Relaxed structures from a DFT study of the reaction O-H* + W(NtBu)2(NMe2)2 → O-W(NtBu)2(NMe2)* + HNMe2 (first ligand exchange) on α-cristobalite SiO2(101) with 4.9 single silanols per nm²

They can include metastable forms and reference structures, such as a clean host or a free molecule. Learned potentials proposed many of the starting structures, and made any amorphous part.

A molecule (C12H30N4W), relaxed in r2SCAN+rVV10:
47
C12H30N4W
W -0.026 -0.766 -0.147
C 0.756 1.058 3.219
C 1.659 0.83 2.001
C 2.995 0.223 2.447
C 1.908 2.158 1.28
N 1.012 -0.094 1.113
H 0.565 0.113 3.731
H -0.201 1.475 2.902
H 1.225 1.748 3.924
H 3.639 0.052 1.583
H 3.511 0.892 3.138
H 2.828 -0.733 2.947
H 0.959 2.595 0.963
H 2.523 1.996 0.393
H 2.417 2.867 1.936
C -0.459 2.448 -2.233
C -1.555 1.613 -1.563
C -2.164 2.387 -0.39
C -2.647 1.273 -2.585
N -0.984 0.386 -1.081
H 0.324 2.688 -1.512
H -0.008 1.889 -3.054
H -0.87 3.38 -2.628
H -2.93 1.784 0.102
H -1.393 2.625 0.344
H -2.62 3.318 -0.735
H -2.224 0.706 -3.416
H -3.103 2.183 -2.98
H -3.427 0.668 -2.118
C 0.828 -1.917 -2.812
N 1.145 -1.709 -1.412
C 2.433 -2.276 -1.063
H 0.76 -2.987 -3.048
H -0.122 -1.448 -3.063
H 1.609 -1.486 -3.455
H 2.444 -3.363 -1.226
H 2.666 -2.083 -0.017
H 3.23 -1.843 -1.683
C -1.003 -2.7 1.96
N -1.297 -1.976 0.738
C -2.633 -2.262 0.252
H -0.012 -2.442 2.329
H -1.04 -3.785 1.795
H -1.739 -2.459 2.74
H -2.849 -1.679 -0.641
H -3.384 -2.02 1.018
H -2.746 -3.327 0.008

A slab (C12H46N4O64Si32W), relaxed in r2SCAN+rVV10 with the first 40 atoms held:
159
Lattice="12.8567 0 0 -2.0524 12.6918 0 0 0 30" pbc="T T F"
H 7.08 2.814 6
H 3.353 5.987 6
H -0.375 9.16 6
H 8.755 12.333 6
H 1.73 0.184 6.474
H 10.859 3.357 6.474
H 7.132 6.53 6.474
H 3.405 9.703 6.474
O 5.86 1.102 7.332
O 2.133 4.275 7.332
O 11.262 7.448 7.332
O 7.535 10.621 7.332
Si 6.589 2.542 7.355
Si 2.862 5.715 7.355
Si -0.866 8.888 7.355
Si 8.264 12.061 7.355
Si 2.254 0.295 7.843
O 9.267 0.518 7.774
Si 11.383 3.467 7.843
O 5.539 3.691 7.774
Si 7.656 6.64 7.843
O 1.812 6.864 7.774
Si 3.929 9.813 7.843
O 10.941 10.037 7.774
O 0 2.816 7.898
O 9.129 5.989 7.898
O 5.402 9.162 7.898
O 1.675 12.335 7.898
Si 5.232 0.017 8.345
O 2.383 1.84 8.29
Si 1.505 3.19 8.345
O 11.512 5.013 8.29
Si 10.634 6.363 8.345
O 7.785 8.186 8.29
Si 6.907 9.536 8.345
O 4.058 11.358 8.29
O 7.806 2.577 8.414
O 4.078 5.75 8.414
O 0.351 8.923 8.414
O 9.481 12.096 8.414
Si 1.646 8.065 8.848
Si 10.781 11.238 8.85
Si 9.107 1.72 8.853
O 10.408 2.675 8.864
Si 5.377 4.895 8.855
O 6.682 5.846 8.864
O 2.953 9.016 8.865
O -0.775 12.196 8.863
O 5.252 0.632 9.841
O 1.526 3.835 9.82
O 10.654 7.003 9.823
O 6.948 10.152 9.833
O 1.403 7.486 10.334
O 10.595 10.662 10.345
O 8.927 1.158 10.358
O 5.18 4.348 10.365
O 0.084 2.156 11.235
O 9.222 5.33 11.249
Si 4.605 0.369 11.295
Si 0.859 3.579 11.259
Si 9.996 6.755 11.27
O 5.457 8.512 11.26
Si 6.282 9.906 11.277
O 1.751 11.653 11.261
O -0.167 4.772 11.607
O 8.971 7.952 11.611
O 5.282 11.136 11.585
O 3.603 1.586 11.656
Si 9.402 1.364 11.893
Si 5.657 4.545 11.901
Si 1.927 7.656 11.854
Si 11.08 10.868 11.876
O 3.394 7.009 11.995
O 10.875 0.751 12.143
O 7.13 3.926 12.117
O -0.314 10.231 12.113
O 9.507 2.924 12.295
O 5.764 6.098 12.335
O 2.074 9.217 12.258
O -1.648 12.434 12.253
O 5.757 0.34 12.433
Si 12.427 1.116 12.373
O 2.028 3.596 12.375
Si 8.673 4.305 12.383
O 11.167 6.778 12.384
Si 4.9 7.463 12.37
O 7.428 9.885 12.416
Si 1.232 10.591 12.377
O 8.354 0.577 12.841
Si 3.345 2.743 12.759
O 4.619 3.733 12.844
Si -0.384 5.902 12.75
O 0.9 6.881 12.833
Si 8.786 9.068 12.776
O 10.015 10.115 12.823
Si 5.069 12.219 12.773
O -0.207 1.794 13.842
O 8.831 4.994 13.85
O 5.036 8.1 13.854
O 1.432 11.235 13.861
H 4.906 9.049 13.978
H 0.704 1.777 14.169
O 2.949 2.086 14.197
H 9.729 5.074 14.197
O -0.729 5.196 14.173
O 8.696 8.389 14.239
H 2.31 11.139 14.246
O 4.884 11.422 14.169
H 6.447 2.219 14.307
H -0.397 4.305 14.328
H 8.271 7.528 14.306
H 7.931 11.315 14.334
H 3.455 1.326 14.501
H 5.549 11.604 14.906
H 10.178 0.238 15.023
H 4.991 0.425 15.338
C 6.783 2.477 15.319
H 7.815 2.819 15.26
C 8.01 11.876 15.269
H 10.702 3.208 15.626
H 6.728 9.608 15.629
H 6.157 3.308 15.67
H 8.91 11.537 15.797
N 6.815 11.664 16.093
N 6.67 1.332 16.207
C 5.307 0.851 16.304
C 6.712 10.263 16.507
H 4.621 1.666 16.568
C 10.558 3.668 16.607
H 9.622 4.231 16.592
H 12.007 1.358 16.7
H 11.379 4.363 16.796
H 5.223 0.066 17.055
H 7.559 9.978 17.143
H 5.789 10.099 17.061
W 8.15 0.496 17.177
N 9.442 1.676 17.34
C 11.826 1.793 17.684
C 10.507 2.576 17.681
H -0.198 2.454 17.933
H 11.785 0.988 18.419
N 5.462 12.483 18.666
C 10.258 3.2 19.056
H 9.298 3.719 19.067
H 11.045 3.917 19.298
H 4.879 10.12 19.719
H 10.241 2.427 19.825
H 3.138 11.946 19.85
H 6.579 10.489 20.046
C 5.278 12.223 20.068
H 5.671 0.916 20.23
C 5.551 10.736 20.318
C 3.827 12.557 20.435
H 9.323 0.166 20.621
H 8.106 1.447 20.71
C 8.291 0.388 20.896
H 5.4 10.492 21.372
H 3.646 12.365 21.495
H 8.162 0.191 21.963

A slab (C12H46N4O64Si32W), relaxed in r2SCAN+rVV10 with the first 40 atoms held:
159
Lattice="12.8567 0 0 -2.0524 12.6918 0 0 0 30" pbc="T T F"
H 7.08 2.814 6
H 3.353 5.987 6
H -0.375 9.16 6
H 8.755 12.333 6
H 1.73 0.184 6.474
H 10.859 3.357 6.474
H 7.132 6.53 6.474
H 3.405 9.703 6.474
O 5.86 1.102 7.332
O 2.133 4.275 7.332
O 11.262 7.448 7.332
O 7.535 10.621 7.332
Si 6.589 2.542 7.355
Si 2.862 5.715 7.355
Si -0.866 8.888 7.355
Si 8.264 12.061 7.355
Si 2.254 0.295 7.843
O 9.267 0.518 7.774
Si 11.383 3.467 7.843
O 5.539 3.691 7.774
Si 7.656 6.64 7.843
O 1.812 6.864 7.774
Si 3.929 9.813 7.843
O 10.941 10.037 7.774
O 0 2.816 7.898
O 9.129 5.989 7.898
O 5.402 9.162 7.898
O 1.675 12.335 7.898
Si 5.232 0.017 8.345
O 2.383 1.84 8.29
Si 1.505 3.19 8.345
O 11.512 5.013 8.29
Si 10.634 6.363 8.345
O 7.785 8.186 8.29
Si 6.907 9.536 8.345
O 4.058 11.358 8.29
O 7.806 2.577 8.414
O 4.078 5.75 8.414
O 0.351 8.923 8.414
O 9.481 12.096 8.414
Si 5.378 4.891 8.849
Si 1.649 8.064 8.85
Si 9.107 1.722 8.851
O 10.408 2.677 8.863
O 6.679 5.848 8.863
O 2.952 9.02 8.864
Si 10.781 11.237 8.854
O -0.775 12.195 8.863
O 5.239 0.651 9.83
O 1.52 3.836 9.821
O 10.667 7.015 9.817
O 6.902 10.167 9.832
O 5.195 4.294 10.339
O 1.446 7.471 10.337
O 8.935 1.164 10.357
O 10.597 10.664 10.354
O 9.18 5.376 11.219
Si 9.981 6.784 11.25
Si 4.579 0.425 11.283
O 0.076 2.183 11.263
Si 0.851 3.606 11.265
O 5.433 8.57 11.314
Si 6.243 9.97 11.292
O 1.722 11.711 11.276
O 3.577 1.65 11.62
O -0.171 4.811 11.594
O 8.969 7.998 11.569
O 5.269 11.212 11.624
Si 9.407 1.404 11.887
Si 5.673 4.541 11.866
Si 1.934 7.689 11.866
Si 11.072 10.874 11.89
O 7.142 3.926 12.135
O 3.393 7.049 12.1
O -0.318 10.259 12.147
O 10.866 0.775 12.164
O 5.799 6.113 12.188
O 2.067 9.258 12.212
O 9.543 2.973 12.25
O -1.673 12.442 12.259
O 5.735 0.436 12.411
Si 12.42 1.133 12.392
O 2.016 3.643 12.386
Si 8.683 4.334 12.362
O 11.131 6.796 12.386
Si 4.926 7.46 12.387
O 7.427 9.969 12.397
Si 1.233 10.628 12.386
Si 3.341 2.791 12.747
Si -0.399 5.939 12.738
Si 8.745 9.097 12.738
O 8.337 0.669 12.844
O 4.619 3.779 12.831
O 0.871 6.932 12.826
O 10.012 10.099 12.838
Si 5.04 12.321 12.791
O 8.9 5.033 13.822
O -0.205 1.792 13.867
O 5.072 8.012 13.902
O 1.471 11.242 13.874
O 8.428 8.35 14.149
H 0.709 1.774 14.187
O 2.966 2.122 14.185
H 9.797 4.974 14.182
O -0.749 5.232 14.161
H 8.72 7.436 14.242
H 5.966 8.191 14.216
H 2.362 11.141 14.233
O 4.805 11.632 14.225
H 6.431 2.244 14.362
H -0.337 4.385 14.362
H 7.885 11.407 14.376
H 3.518 1.405 14.514
H 5.49 11.756 14.938
H 10.174 0.329 15.055
H 7.792 2.895 15.289
C 7.991 11.971 15.309
C 6.763 2.55 15.362
H 4.98 0.482 15.483
H 10.761 3.272 15.644
H 6.131 3.393 15.673
H 6.636 9.747 15.664
H 8.896 11.619 15.82
N 6.81 11.784 16.156
N 6.654 1.448 16.303
C 5.292 0.967 16.423
H 4.603 1.795 16.638
C 10.607 3.755 16.612
H 9.677 4.327 16.573
C 6.674 10.385 16.554
H 12.019 1.426 16.769
H 11.432 4.446 16.799
H 5.762 10.239 17.13
H 5.21 0.227 17.217
W 8.156 0.615 17.24
H 7.532 10.06 17.155
N 9.453 1.795 17.373
C 11.834 1.886 17.741
C 10.527 2.687 17.708
H -0.182 2.54 17.985
H 11.775 1.098 18.494
N 5.495 12.61 18.743
C 10.272 3.342 19.067
H 9.319 3.874 19.056
H 11.066 4.053 19.303
H 4.92 10.247 19.805
H 10.236 2.585 19.851
H 3.186 12.078 19.953
H 6.626 10.614 20.108
C 5.328 12.35 20.147
H 5.725 1.046 20.33
C 5.603 10.863 20.394
C 3.883 12.686 20.532
H 9.381 0.293 20.672
H 8.164 1.573 20.78
C 8.352 0.514 20.962
H 5.466 10.62 21.45
H 3.714 12.493 21.594
H 8.239 0.316 22.031

A slab (C12H46N4O64Si32W), relaxed in r2SCAN+rVV10 with the first 40 atoms held:
159
Lattice="12.8567 0 0 -2.0524 12.6918 0 0 0 30" pbc="T T F"
H 7.08 2.814 6
H 3.353 5.987 6
H -0.375 9.16 6
H 8.755 12.333 6
H 1.73 0.184 6.474
H 10.859 3.357 6.474
H 7.132 6.53 6.474
H 3.405 9.703 6.474
O 5.86 1.102 7.332
O 2.133 4.275 7.332
O 11.262 7.448 7.332
O 7.535 10.621 7.332
Si 6.589 2.542 7.355
Si 2.862 5.715 7.355
Si -0.866 8.888 7.355
Si 8.264 12.061 7.355
Si 2.254 0.295 7.843
O 9.267 0.518 7.774
Si 11.383 3.467 7.843
O 5.539 3.691 7.774
Si 7.656 6.64 7.843
O 1.812 6.864 7.774
Si 3.929 9.813 7.843
O 10.941 10.037 7.774
O 0 2.816 7.898
O 9.129 5.989 7.898
O 5.402 9.162 7.898
O 1.675 12.335 7.898
Si 5.232 0.017 8.345
O 2.383 1.84 8.29
Si 1.505 3.19 8.345
O 11.512 5.013 8.29
Si 10.634 6.363 8.345
O 7.785 8.186 8.29
Si 6.907 9.536 8.345
O 4.058 11.358 8.29
O 7.806 2.577 8.414
O 4.078 5.75 8.414
O 0.351 8.923 8.414
O 9.481 12.096 8.414
Si 5.377 4.891 8.85
Si 9.105 1.72 8.854
O 10.408 2.675 8.863
O 6.679 5.846 8.864
Si 1.649 8.064 8.853
O 2.953 9.018 8.864
Si 10.782 11.238 8.855
O -0.775 12.196 8.863
O 5.252 0.673 9.812
O 1.529 3.825 9.828
O 10.669 7.021 9.815
O 6.901 10.161 9.834
O 5.177 4.297 10.339
O 1.44 7.49 10.349
O 8.922 1.165 10.362
O 10.609 10.674 10.362
O 9.185 5.361 11.188
Si 9.977 6.776 11.243
O 1.757 11.691 11.232
Si 4.584 0.424 11.252
O 0.066 2.177 11.257
Si 0.861 3.59 11.271
O 5.439 8.562 11.324
Si 6.24 9.97 11.295
O 3.548 1.625 11.575
O -0.155 4.801 11.598
O 8.962 7.985 11.573
O 5.263 11.21 11.618
Si 9.383 1.39 11.899
Si 5.648 4.53 11.869
Si 1.917 7.697 11.884
Si 11.073 10.885 11.902
O 7.129 3.935 12.115
O 3.377 7.06 12.114
O 10.85 0.779 12.168
O 5.764 6.099 12.211
O -0.307 10.301 12.173
O 9.509 2.963 12.268
Si 8.669 4.34 12.34
O 2.05 9.261 12.254
O -1.691 12.451 12.286
O 5.742 0.477 12.37
Si 12.4 1.143 12.396
O 2.015 3.601 12.407
O 11.123 6.775 12.384
Si 4.913 7.462 12.399
O 7.429 9.976 12.397
Si 1.253 10.657 12.383
Si 3.343 2.733 12.738
Si -0.406 5.922 12.742
Si 8.742 9.095 12.734
O 4.611 3.735 12.828
O 0.854 6.928 12.838
O 10.018 10.087 12.836
Si 5.006 12.313 12.792
O 8.332 0.633 12.862
O 8.886 5.073 13.786
O 1.524 11.348 13.835
O -0.232 1.828 13.862
O 5.065 8.02 13.911
H 9.794 5.046 14.122
O 8.423 8.35 14.148
H 3.358 1.079 14.242
H 0.674 1.786 14.199
O 3.032 1.984 14.154
O -0.769 5.19 14.154
H 8.671 7.42 14.217
H 5.957 8.238 14.204
H 2.437 11.299 14.164
O 4.652 11.629 14.192
H 7.034 2.482 14.267
H -0.4 4.312 14.304
H 5.32 11.535 14.973
H 9.424 2.678 15.108
H 7.899 10.871 15.053
C 6.719 2.446 15.315
H 5.819 1.837 15.382
H 7.815 12.592 15.438
H 6.48 3.47 15.628
C 7.655 11.59 15.843
N 7.775 1.885 16.144
C 8.988 2.689 16.115
H 6.401 9.334 16.057
N 6.258 11.422 16.255
H 8.77 3.732 16.375
H 1.496 12.288 16.428
H 8.349 11.432 16.678
H 9.725 2.293 16.814
C 6.017 10.074 16.768
H 4.947 9.912 16.899
H 2.084 10.757 17.085
W 7.602 0.323 17.286
C 1.658 11.727 17.349
N 3.854 12.673 17.606
H 3.926 1.752 17.681
H 6.523 9.903 17.727
H 0.691 11.563 17.828
C 2.599 12.492 18.285
C 4.066 1.181 18.601
N 8.617 0.525 18.716
H 3.1 1.08 19.099
H 4.742 1.737 19.254
H 3.257 10.726 19.354
H 11.145 0.438 19.535
H 10.566 2.108 19.632
C 2.815 11.699 19.577
C 9.056 0.618 20.081
C 10.504 1.121 20.095
H 1.866 11.54 20.094
H 7.563 11.219 20.189
H 3.489 12.239 20.243
H 8.187 2.583 20.358
H 5.902 11.551 20.702
C 6.927 11.923 20.729
H 7.123 1.251 20.83
C 8.156 1.602 20.835
H 10.877 1.193 21.118
H 7.259 11.964 21.769
H 8.484 1.707 21.871

A slab (C12H46N4O64Si32W), relaxed in r2SCAN+rVV10 with the first 40 atoms held:
159
Lattice="12.8567 0 0 -2.0524 12.6918 0 0 0 30" pbc="T T F"
H 7.08 2.814 6
H 3.353 5.987 6
H -0.375 9.16 6
H 8.755 12.333 6
H 1.73 0.184 6.474
H 10.859 3.357 6.474
H 7.132 6.53 6.474
H 3.405 9.703 6.474
O 5.86 1.102 7.332
O 2.133 4.275 7.332
O 11.262 7.448 7.332
O 7.535 10.621 7.332
Si 6.589 2.542 7.355
Si 2.862 5.715 7.355
Si -0.866 8.888 7.355
Si 8.264 12.061 7.355
Si 2.254 0.294 7.843
O 9.266 0.518 7.774
Si 11.383 3.467 7.843
O 5.539 3.691 7.774
Si 7.656 6.64 7.843
O 1.812 6.864 7.774
Si 3.929 9.813 7.843
O 10.942 10.037 7.774
O 0 2.816 7.898
O 9.129 5.989 7.898
O 5.402 9.162 7.898
O 1.675 12.335 7.898
Si 5.232 0.017 8.345
O 2.383 1.84 8.29
Si 1.505 3.19 8.345
O 11.512 5.013 8.29
Si 10.634 6.363 8.345
O 7.785 8.186 8.29
Si 6.907 9.536 8.345
O 4.058 11.358 8.29
O 7.806 2.577 8.414
O 4.078 5.75 8.414
O 0.351 8.923 8.414
O 9.48 12.096 8.414
Si 10.778 11.24 8.846
Si 9.105 1.717 8.856
O 10.407 2.674 8.863
Si 5.376 4.892 8.857
O 6.681 5.845 8.865
Si 1.649 8.068 8.853
O 2.955 9.017 8.865
O -0.773 12.191 8.864
O 5.283 0.637 9.832
O 1.533 3.832 9.823
O 10.63 6.988 9.836
O 6.965 10.163 9.822
O 10.56 10.673 10.34
O 8.917 1.139 10.353
O 5.164 4.343 10.364
O 1.434 7.532 10.363
O 0.063 2.16 11.214
O 5.476 8.521 11.243
O 1.77 11.661 11.239
Si 4.622 0.379 11.275
Si 0.859 3.571 11.258
O 9.194 5.347 11.305
Si 9.983 6.762 11.297
Si 6.283 9.929 11.256
O 5.275 11.156 11.53
O 3.601 1.595 11.579
O -0.155 4.776 11.606
O 8.983 7.979 11.652
Si 9.38 1.343 11.894
Si 5.634 4.529 11.905
Si 1.92 7.71 11.897
Si 11.065 10.882 11.86
O 10.862 0.744 12.137
O 7.103 3.906 12.119
O 3.397 7.098 12.085
O -0.329 10.232 12.052
O -1.651 12.447 12.247
O 9.482 2.909 12.27
O 5.741 6.088 12.325
O 5.76 0.376 12.425
Si 12.408 1.125 12.357
O 2.016 3.56 12.389
Si 8.644 4.284 12.405
O 11.166 6.767 12.401
Si 4.939 7.487 12.374
O 2.02 9.26 12.361
O 7.425 9.936 12.397
Si 1.199 10.654 12.373
Si 3.342 2.699 12.734
Si 5.043 12.199 12.75
O 8.341 0.546 12.843
O 4.589 3.723 12.849
Si -0.379 5.895 12.757
O 0.891 6.894 12.844
Si 8.768 9.121 12.79
O 10.026 10.133 12.839
O -0.219 1.822 13.818
O 5.205 8.13 13.846
O 1.372 11.472 13.764
O 8.773 4.906 13.898
H 5.03 9.075 13.977
H 3.238 0.968 14.111
H 0.691 1.789 14.148
O 3.013 1.911 14.126
O 4.881 11.285 14.068
H -0.461 4.23 14.245
H 9.655 5.142 14.207
O -0.673 5.169 14.183
O 8.63 8.491 14.275
H 7.84 7.965 14.435
H -0.815 9.517 14.707
H 1.233 11.059 14.652
H 3.09 7.284 14.87
H 4.323 11.511 14.865
H -0.821 12.069 14.868
H 1.668 8.337 14.99
H 5.937 1.103 15.637
C 2.397 7.771 15.561
C -1.125 9.492 15.754
H 10.641 9.504 15.772
H 4.282 0.538 15.932
C -1.069 12 15.928
H 10.702 12.054 16.021
H 1.868 6.988 16.12
H -0.777 8.554 16.192
C 5.296 0.533 16.323
H 1.421 0.164 16.447
N 0.896 10.638 16.404
H 4.895 7.508 16.462
N 3.134 8.644 16.468
C -0.552 10.686 16.527
N 3.732 11.854 16.457
H 5.771 12.397 16.455
W 2.518 10.38 17.093
H 5.438 10.81 17.142
C 5.062 11.834 17.073
C 4.173 7.911 17.18
H 5.293 1.053 17.29
H 3.741 7.075 17.744
H 4.703 8.56 17.878
C -0.953 10.595 17.998
H 10.817 10.628 18.095
H 5.044 12.272 18.079
H -0.591 9.66 18.428
H -0.524 11.425 18.562
N 2.555 10.385 18.847
C 2.513 10.371 20.282
H 1.948 8.28 20.361
H 0.578 9.401 20.401
H 0.978 11.896 20.403
H 2.631 12.529 20.44
H 4.319 9.182 20.457
H 4.602 10.93 20.46
C 1.597 9.237 20.752
C 3.935 10.14 20.809
C 1.985 11.719 20.783
H 1.585 9.186 21.843
H 3.942 10.135 21.901
H 1.954 11.735 21.874

A slab (H16O64Si32), relaxed in r2SCAN+rVV10 with the first 40 atoms held:
112
Lattice="12.8567 0 0 -2.0524 12.6918 0 0 0 30" pbc="T T F"
H 7.08 2.814 6
H 3.353 5.987 6
H -0.375 9.16 6
H 8.755 12.333 6
H 1.73 0.184 6.474
H 10.859 3.357 6.474
H 7.132 6.53 6.474
H 3.405 9.703 6.474
O 5.86 1.102 7.332
O 2.133 4.275 7.332
O 11.262 7.448 7.332
O 7.535 10.621 7.332
Si 6.589 2.542 7.355
Si 2.862 5.715 7.355
Si -0.866 8.888 7.355
Si 8.264 12.061 7.355
Si 2.254 0.294 7.843
O 9.266 0.518 7.774
Si 11.383 3.467 7.843
O 5.539 3.691 7.774
Si 7.656 6.64 7.843
O 1.812 6.864 7.774
Si 3.929 9.813 7.843
O 10.942 10.037 7.774
O 0 2.816 7.898
O 9.129 5.989 7.898
O 5.402 9.162 7.898
O 1.675 12.335 7.898
Si 5.232 0.017 8.345
O 2.383 1.84 8.29
Si 1.505 3.19 8.345
O 11.512 5.013 8.29
Si 10.634 6.363 8.345
O 7.785 8.186 8.29
Si 6.907 9.536 8.345
O 4.058 11.358 8.29
O 7.806 2.577 8.414
O 4.078 5.75 8.414
O 0.351 8.923 8.414
O 9.48 12.096 8.414
Si 10.781 11.239 8.849
Si 9.107 1.72 8.851
O 10.408 2.675 8.864
Si 5.376 4.892 8.856
O 6.68 5.846 8.864
Si 1.646 8.065 8.851
O 2.954 9.016 8.865
O -0.774 12.194 8.863
O 5.267 0.64 9.834
O 1.54 3.839 9.819
O 10.64 7.005 9.825
O 6.934 10.152 9.837
O 1.409 7.504 10.346
O 10.591 10.666 10.345
O 8.928 1.141 10.35
O 5.178 4.327 10.358
O 0.093 2.159 11.212
O 1.785 11.629 11.234
Si 4.607 0.362 11.275
Si 0.874 3.577 11.258
O 9.205 5.353 11.266
Si 9.993 6.768 11.282
O 5.478 8.5 11.286
Si 6.29 9.901 11.29
O 3.582 1.558 11.625
O -0.148 4.773 11.606
O 8.985 7.977 11.639
O 5.272 11.118 11.618
Si 9.426 1.367 11.875
Si 5.662 4.505 11.896
Si 1.929 7.659 11.87
Si 11.089 10.878 11.871
O 3.399 7.016 12.004
O 10.894 0.747 12.122
O 7.139 3.893 12.101
O -0.303 10.236 12.09
O 9.531 2.929 12.248
O -1.622 12.445 12.24
O 5.763 6.061 12.321
O 2.075 9.216 12.301
O 5.761 0.357 12.414
Si 12.443 1.123 12.358
O 2.04 3.576 12.379
Si 8.675 4.295 12.381
O 11.176 6.775 12.382
Si 4.916 7.431 12.374
O 7.439 9.918 12.423
Si 1.239 10.597 12.365
Si 5.076 12.256 12.75
O 8.378 0.582 12.833
Si 3.349 2.702 12.75
O 4.628 3.685 12.835
Si -0.381 5.894 12.755
O 0.903 6.875 12.842
Si 8.795 9.102 12.798
O 10.035 10.137 12.835
O -0.192 1.813 13.818
O 1.42 11.302 13.828
O 8.821 4.938 13.862
O 5.084 8.032 13.872
H 4.894 8.963 14.024
H 0.712 1.779 14.161
O 2.981 1.993 14.171
H 9.717 5.078 14.195
O -0.734 5.174 14.169
O 4.85 11.512 14.191
H 3.333 1.109 14.324
H -0.41 4.278 14.307
O 8.698 8.455 14.273
H 2.274 11.181 14.256
H 8.115 7.702 14.399
H 5.51 11.66 14.872

A slab (H16O64Si32), relaxed in r2SCAN+rVV10 with the first 40 atoms held:
112
Lattice="12.8567 0 0 -2.0524 12.6918 0 0 0 30" pbc="T T F"
H 7.08 2.814 6
H 3.353 5.987 6
H -0.375 9.16 6
H 8.755 12.333 6
H 1.73 0.184 6.474
H 10.859 3.357 6.474
H 7.132 6.53 6.474
H 3.405 9.703 6.474
O 5.86 1.102 7.332
O 2.133 4.275 7.332
O 11.262 7.448 7.332
O 7.535 10.621 7.332
Si 6.589 2.542 7.355
Si 2.862 5.715 7.355
Si -0.866 8.888 7.355
Si 8.264 12.061 7.355
Si 2.254 0.294 7.843
O 9.266 0.518 7.774
Si 11.383 3.467 7.843
O 5.539 3.691 7.774
Si 7.656 6.64 7.843
O 1.812 6.864 7.774
Si 3.929 9.813 7.843
O 10.942 10.037 7.774
O 0 2.816 7.898
O 9.129 5.989 7.898
O 5.402 9.162 7.898
O 1.675 12.335 7.898
Si 5.232 0.017 8.345
O 2.383 1.84 8.29
Si 1.505 3.19 8.345
O 11.512 5.013 8.29
Si 10.634 6.363 8.345
O 7.785 8.186 8.29
Si 6.907 9.536 8.345
O 4.058 11.358 8.29
O 7.806 2.577 8.414
O 4.078 5.75 8.414
O 0.351 8.923 8.414
O 9.48 12.096 8.414
Si 10.777 11.239 8.846
Si 9.108 1.72 8.85
O 10.408 2.676 8.863
Si 5.376 4.893 8.857
O 6.68 5.846 8.864
Si 1.647 8.065 8.852
O 2.953 9.018 8.866
O -0.773 12.189 8.865
O 5.273 0.622 9.842
O 1.547 3.839 9.819
O 10.644 7.004 9.826
O 6.938 10.159 9.831
O 8.939 1.136 10.348
O 10.549 10.663 10.334
O 5.179 4.333 10.361
O 1.42 7.51 10.352
O 0.136 2.13 11.208
Si 4.641 0.367 11.301
Si 0.893 3.561 11.26
O 9.216 5.346 11.267
Si 10.002 6.761 11.285
O 5.488 8.504 11.276
Si 6.297 9.908 11.285
O 1.796 11.646 11.292
O 3.622 1.572 11.637
O -0.147 4.741 11.614
O 5.278 11.121 11.617
O 8.995 7.966 11.65
Si 11.086 10.849 11.846
Si 9.449 1.362 11.868
Si 5.675 4.515 11.895
Si 1.934 7.654 11.879
O 3.411 7.032 12.018
O -0.31 10.176 11.985
O 10.92 0.743 12.108
O 7.148 3.891 12.089
O 9.55 2.926 12.238
O -1.604 12.409 12.235
Si 12.472 1.096 12.349
O 5.779 6.071 12.318
O 2.05 9.205 12.343
O 5.8 0.366 12.431
O 2.057 3.572 12.383
Si 8.685 4.286 12.377
O 11.189 6.758 12.382
Si 4.933 7.443 12.375
O 7.455 9.922 12.409
Si 1.206 10.583 12.357
O 8.409 0.581 12.832
Si 3.373 2.713 12.759
O 4.642 3.708 12.847
Si -0.373 5.87 12.756
O 0.915 6.847 12.842
Si 8.798 9.099 12.8
O 10.058 10.11 12.841
Si 5.109 12.248 12.765
O -0.159 1.781 13.812
O 1.329 11.328 13.805
O 8.819 4.915 13.865
O 5.12 8.055 13.868
H 4.936 8.989 14.017
H 0.75 1.765 14.142
O 3.011 2.001 14.181
H 9.708 5.086 14.198
O -0.717 5.157 14.176
O 4.966 11.478 14.195
H 3.409 1.138 14.342
H -0.419 4.249 14.299
O 8.681 8.467 14.281
H 7.981 7.827 14.439
H 1.247 10.786 14.593
H 5.558 11.754 14.897
